Relaxed surfaces of Pt4Te7 (P3m1)

Miller indices refer to the conventional cell with roughly a = 7.9 Å, c = 5.2 Å. A slab's termination, or an adsorbate's site, needn't be the most stable one. Unless it was free, the lattice is the bulk crystal's, which may come from another functional.

A (0001) slab (8 Pt and 14 Te atoms), relaxed in RPBE with the first 7 atoms held:
22
Lattice="7.9354 0 0 -3.9677 6.8723 0 0 0 22.6425" pbc="T T F"
Te 0 2.328 10.074
Te -1.952 5.708 10.074
Te 1.952 5.708 10.074
Te 0 4.582 12.569
Te 2.02 1.166 12.745
Te 5.916 1.166 12.745
Te 3.968 4.54 12.745
Te 0 4.582 7.101
Te 1.995 1.152 7.233
Te 5.94 1.152 7.233
Te 3.968 4.568 7.233
Pt -1.928 3.468 8.568
Pt 1.928 3.468 8.568
Pt 0 6.808 8.568
Pt 0 0 8.671
Pt 0 0 14.123
Pt -1.915 3.476 14.089
Pt 1.915 3.476 14.089
Pt 0 6.793 14.089
Te 0 2.301 15.571
Te -1.975 5.722 15.571
Te 1.975 5.722 15.571

A (0001) slab (8 Pt and 14 Te atoms), relaxed in RPBE with the first 11 atoms held:
22
Lattice="7.9354 0 0 -3.9677 6.8723 0 0 0 22.6425" pbc="T T F"
Te 0 4.582 5.851
Te 1.995 1.152 5.983
Te 5.94 1.152 5.983
Te 3.968 4.568 5.983
Pt -1.928 3.468 7.318
Pt 1.928 3.468 7.318
Pt 0 6.808 7.318
Pt 0 0 7.421
Te 0 2.328 8.824
Te -1.952 5.708 8.824
Te 1.952 5.708 8.824
Te 0 4.582 13.596
Te 2.005 1.157 13.735
Te 5.931 1.157 13.735
Te 3.968 4.557 13.735
Pt 0 0 15.137
Pt -1.908 3.48 15.074
Pt 1.908 3.48 15.074
Pt 0 6.785 15.074
Te 0 2.304 16.565
Te -1.972 5.72 16.565
Te 1.972 5.72 16.565

A (0001) slab with OH added as an adsorbate (1 H, 1 O, 8 Pt and 14 Te atoms), relaxed in RPBE with the first 11 atoms held:
24
Lattice="7.9354 0 0 -3.9677 6.8723 0 0 0 22.6425" pbc="T T F"
Te 0 4.582 5.851
Te 1.995 1.152 5.983
Te 5.94 1.152 5.983
Te 3.968 4.568 5.983
Pt -1.928 3.468 7.318
Pt 1.928 3.468 7.318
Pt 0 6.808 7.318
Pt 0 0 7.421
Te 0 2.328 8.824
Te -1.952 5.708 8.824
Te 1.952 5.708 8.824
Te 1.636 0.318 14.44
Te 5.556 0.318 14.439
Te 3.596 3.817 14.412
Te -0.371 3.655 14.523
Pt -0.372 5.974 15.827
Pt 1.636 2.636 15.863
Pt 5.556 2.637 15.862
Pt 3.596 6.079 15.881
O 3.596 1.687 16.772
Te -0.372 1.494 17.31
Te -2.354 4.926 17.309
Te 1.611 4.926 17.31
H 3.595 1.787 17.745

A (0001) slab with OH added as an adsorbate (1 H, 1 O, 8 Pt and 14 Te atoms), relaxed in RPBE with the first 11 atoms held:
24
Lattice="7.9354 0 0 -3.9677 6.8723 0 0 0 22.6425" pbc="T T F"
Te 0 2.301 5.821
Te -1.975 5.722 5.821
Te 1.975 5.722 5.821
Pt 0 0 7.269
Pt -1.915 3.476 7.304
Pt 1.915 3.476 7.304
Pt 0 6.793 7.304
Te 2.02 1.166 8.647
Te 5.916 1.166 8.647
Te 3.968 4.54 8.647
Te 0 4.582 8.824
Te -0.052 2.385 13.568
Te -2.02 5.779 13.563
Te 1.901 5.77 13.598
Pt 5.844 3.476 14.888
Pt 7.877 0.062 14.981
Pt 1.827 3.555 15.116
Pt -0.062 6.837 15.084
Te 1.926 1.206 16.414
Te 5.87 1.266 16.355
Te 3.948 4.601 16.37
Te -0.038 4.674 16.602
O 1.012 5.132 18.338
H 0.582 5.894 18.768

A (0001) slab with OH added as an adsorbate (1 H, 1 O, 8 Pt and 14 Te atoms), relaxed in RPBE with the first 11 atoms held:
24
Lattice="7.9354 0 0 -3.9677 6.8723 0 0 0 22.6425" pbc="T T F"
Te 0 2.301 5.821
Te -1.975 5.722 5.821
Te 1.975 5.722 5.821
Pt 0 0 7.269
Pt -1.915 3.476 7.304
Pt 1.915 3.476 7.304
Pt 0 6.793 7.304
Te 2.02 1.166 8.647
Te 5.916 1.166 8.647
Te 3.968 4.54 8.647
Te 0 4.582 8.824
Te -0.063 2.356 12.549
Te 1.908 5.745 12.522
Te -2.013 5.734 12.551
O 3.397 2.021 12.84
H 4.248 2.514 12.858
Pt 7.867 0.025 13.934
Pt 3.886 0.097 13.968
Pt 1.973 3.411 13.967
Pt -1.853 3.576 14.104
Te 1.867 1.141 15.443
Te 5.924 1.246 15.384
Te 3.987 4.606 15.385
Te 0.231 4.778 15.375

A (0001) slab (8 Pt and 14 Te atoms), relaxed in RPBE with the first 11 atoms held:
22
Lattice="7.9354 0 0 -3.9677 6.8723 0 0 0 22.6425" pbc="T T F"
Te 0 4.582 5.851
Te 1.995 1.152 5.983
Te 5.94 1.152 5.983
Te 3.968 4.568 5.983
Pt -1.928 3.468 7.318
Pt 1.928 3.468 7.318
Pt 0 6.808 7.318
Pt 0 0 7.421
Te 0 2.328 8.824
Te -1.952 5.708 8.824
Te 1.952 5.708 8.824
Te -0.245 4.204 13.948
Te 1.76 0.778 14.075
Te 5.685 0.778 14.075
Te 3.723 4.178 14.08
Pt 1.667 3.097 15.418
Pt 5.778 3.097 15.419
Pt -0.245 6.412 15.419
Pt 3.723 6.495 15.477
Te -0.245 1.922 16.91
Te -2.219 5.342 16.91
Te 1.729 5.342 16.91

A (0001) slab with O2H added as an adsorbate (1 H, 2 O, 8 Pt and 14 Te atoms), relaxed in RPBE with the first 11 atoms held:
25
Lattice="7.9354 0 0 -3.9677 6.8723 0 0 0 22.6425" pbc="T T F"
Te 0 4.582 5.851
Te 1.995 1.152 5.983
Te 5.94 1.152 5.983
Te 3.968 4.568 5.983
Pt -1.928 3.468 7.318
Pt 1.928 3.468 7.318
Pt 0 6.808 7.318
Pt 0 0 7.421
Te 0 2.328 8.824
Te -1.952 5.708 8.824
Te 1.952 5.708 8.824
Te 2.387 1.338 14.319
Te 6.393 1.286 14.302
Te 4.344 4.729 14.321
Te 0.254 4.83 14.367
Pt 4.392 0.184 15.748
Pt -1.589 3.57 15.748
Pt 2.278 3.661 15.653
Pt 0.424 0.152 15.763
O 4.629 2.306 16.765
Te 0.423 2.461 17.176
Te -1.56 5.878 17.19
Te 2.391 5.869 17.175
O 4.717 2.253 18.233
H 3.894 2.728 18.464

A (0001) slab with O2H added as an adsorbate (1 H, 2 O, 8 Pt and 14 Te atoms), relaxed in RPBE with the first 11 atoms held:
25
Lattice="7.9354 0 0 -3.9677 6.8723 0 0 0 22.6425" pbc="T T F"
Te 0 2.301 5.821
Te -1.975 5.722 5.821
Te 1.975 5.722 5.821
Pt 0 0 7.269
Pt -1.915 3.476 7.304
Pt 1.915 3.476 7.304
Pt 0 6.793 7.304
Te 2.02 1.166 8.647
Te 5.916 1.166 8.647
Te 3.968 4.54 8.647
Te 0 4.582 8.824
Te -0.069 2.489 12.516
Te -2.02 5.849 12.487
Te 1.884 5.86 12.49
Pt 3.902 0.195 13.819
Pt -0.068 0.153 13.878
Pt 1.836 3.645 14.011
Pt -1.95 3.654 14.046
Te 1.966 1.286 15.266
Te 5.838 1.283 15.284
Te 3.9 4.744 15.327
Te -0.049 4.711 15.541
O -0.315 3.368 17.189
H 1.279 2.872 18.112
O 0.718 3.672 18.185

A (0001) slab with O2H added as an adsorbate (1 H, 2 O, 8 Pt and 14 Te atoms), relaxed in RPBE with the first 11 atoms held:
25
Lattice="7.9354 0 0 -3.9677 6.8723 0 0 0 22.6425" pbc="T T F"
Te 0 4.582 5.851
Te 1.995 1.152 5.983
Te 5.94 1.152 5.983
Te 3.968 4.568 5.983
Pt -1.928 3.468 7.318
Pt 1.928 3.468 7.318
Pt 0 6.808 7.318
Pt 0 0 7.421
Te 0 2.328 8.824
Te -1.952 5.708 8.824
Te 1.952 5.708 8.824
Te 1.701 1.519 13.966
Te 3.767 4.943 14.048
Te -0.212 5.028 14.033
Te 5.709 1.579 14.057
Pt 3.69 0.383 15.43
Pt 1.714 3.816 15.393
Pt 7.688 0.386 15.47
Pt -2.115 3.884 15.465
O 3.159 2.253 16.618
Te -0.189 2.685 16.899
Te -2.221 6.142 16.913
Te 1.727 6.094 16.879
O 4.379 2.84 17.208
H 3.993 3.581 17.723
